Relaxed point defects in Ho3CuSiSe7 (P63)

Each is one defect in a periodic cell, named by the atoms that it adds and removes. Nearby atoms may have rearranged, and its site needn't be the most stable one. Unless it was free, the lattice is the bulk crystal's, which may come from another functional.

Si in place of one Cu atom (Cu3Ho12Se28Si5, charge +1), loosely relaxed in r2SCAN:
48
Lattice="10.2237 0 0 5.1118 8.854 0 0 0 12.0835" pbc="T T T"
Se 5.362 6.641 0.247
Se 8.182 0.874 0.259
Se 1.787 1.328 0.274
Si 5.116 8.848 1.189
Se 11.848 4.617 1.516
Se 10.509 7.969 1.514
Se 8.278 5.124 1.555
Se 5.109 2.945 1.737
Si 10.218 5.911 2.489
Ho 7.294 1.237 3.087
Ho 2.544 1.929 3.099
Ho 5.526 5.695 3.1
Se 7.295 7.908 3.35
Se 9.956 2.358 3.369
Se 13.401 7.412 3.365
Cu 15.31 8.833 3.476
Se 4.869 0.864 4.567
Se 7.048 3.762 4.608
Se 3.459 4.201 4.581
Se 10.23 5.904 4.744
Si 5.12 2.934 5.5
Ho 9.814 3.155 6.081
Ho 12.78 6.923 6.074
Ho 8.057 7.611 6.071
Cu 0.018 0.009 6.279
Se 8.079 0.918 6.297
Se 1.903 1.399 6.3
Se 5.383 6.526 6.277
Se 11.887 4.639 7.583
Se 8.281 5.088 7.617
Se 10.475 7.994 7.581
Se 5.106 2.943 7.763
Si 10.218 5.913 8.465
Ho 7.268 1.235 9.014
Ho 2.548 1.956 9.013
Ho 5.54 5.702 9.013
Se 9.948 2.307 9.288
Se 13.451 7.443 9.312
Se 7.257 7.947 9.289
Cu 15.321 8.836 9.333
Se 4.848 0.877 10.624
Se 7.041 3.751 10.639
Se 3.471 4.212 10.624
Se 10.222 5.901 10.731
Si 5.117 2.942 11.573
Ho 9.758 3.27 11.993
Ho 12.711 6.83 11.998
Ho 8.168 7.595 11.998

Si in place of one Cu atom (Cu3Ho12Se28Si5, charge +2, atomic moments summing to 0.7 μB), loosely relaxed in r2SCAN:
48
Lattice="10.2237 0 0 5.1118 8.854 0 0 0 12.0835" pbc="T T T"
Se 8.237 0.872 0.338
Se 5.353 6.69 0.325
Se 1.752 1.283 0.359
Si 5.116 8.846 1.201
Se 11.854 4.614 1.515
Se 10.507 7.974 1.513
Se 8.276 5.118 1.552
Se 5.108 2.944 1.736
Si 10.218 5.91 2.476
Ho 7.264 1.246 3.112
Ho 2.565 1.952 3.126
Ho 5.536 5.668 3.119
Se 9.952 2.339 3.325
Se 13.416 7.419 3.323
Se 7.289 7.919 3.305
Cu 15.319 8.83 3.517
Se 4.858 0.865 4.579
Se 7.054 3.757 4.617
Se 3.463 4.214 4.589
Se 10.223 5.899 4.728
Si 5.12 2.938 5.507
Ho 9.804 3.163 6.071
Ho 12.769 6.912 6.057
Ho 8.064 7.613 6.063
Se 5.384 6.54 6.242
Cu 0.016 0.013 6.335
Se 8.079 0.909 6.258
Se 1.892 1.405 6.264
Se 11.884 4.639 7.576
Se 8.281 5.09 7.609
Se 10.478 7.992 7.572
Se 5.104 2.945 7.764
Si 10.218 5.913 8.458
Ho 7.265 1.235 8.977
Ho 2.55 1.953 8.974
Ho 5.535 5.694 8.972
Se 9.95 2.303 9.286
Se 13.451 7.447 9.319
Se 7.25 7.944 9.286
Cu 15.319 8.836 9.338
Se 4.852 0.875 10.623
Se 7.043 3.753 10.647
Se 3.469 4.207 10.629
Se 10.227 5.904 10.725
Si 5.119 2.939 11.569
Ho 9.766 3.298 11.988
Ho 12.691 6.827 12.002
Ho 8.189 7.573 11.99
